Relaxed structures: Li3SrGaTe4

In Li3SrGaTe4, every Sr atom was replaced by Ca, Ba or Pb. Each began in the structure of Li3SrGaTe4, and the atoms and the lattice relaxed within its symmetry.

Li3BaGaTe4 (P-43m), held on the lattice of Li3SrGaTe4, relaxed in PBEsol (GPAW):
{"group": "P-43m", "cell": {"a": 6.521}, "sites": [["Ba", "1a", 0, 0, 0], ["Ga", "1b", 0.5, 0.5, 0.5], ["Li", "3d", 0, 0, 0.5], ["Te", "4e", 0.2715, 0.2715, 0.7285]]}
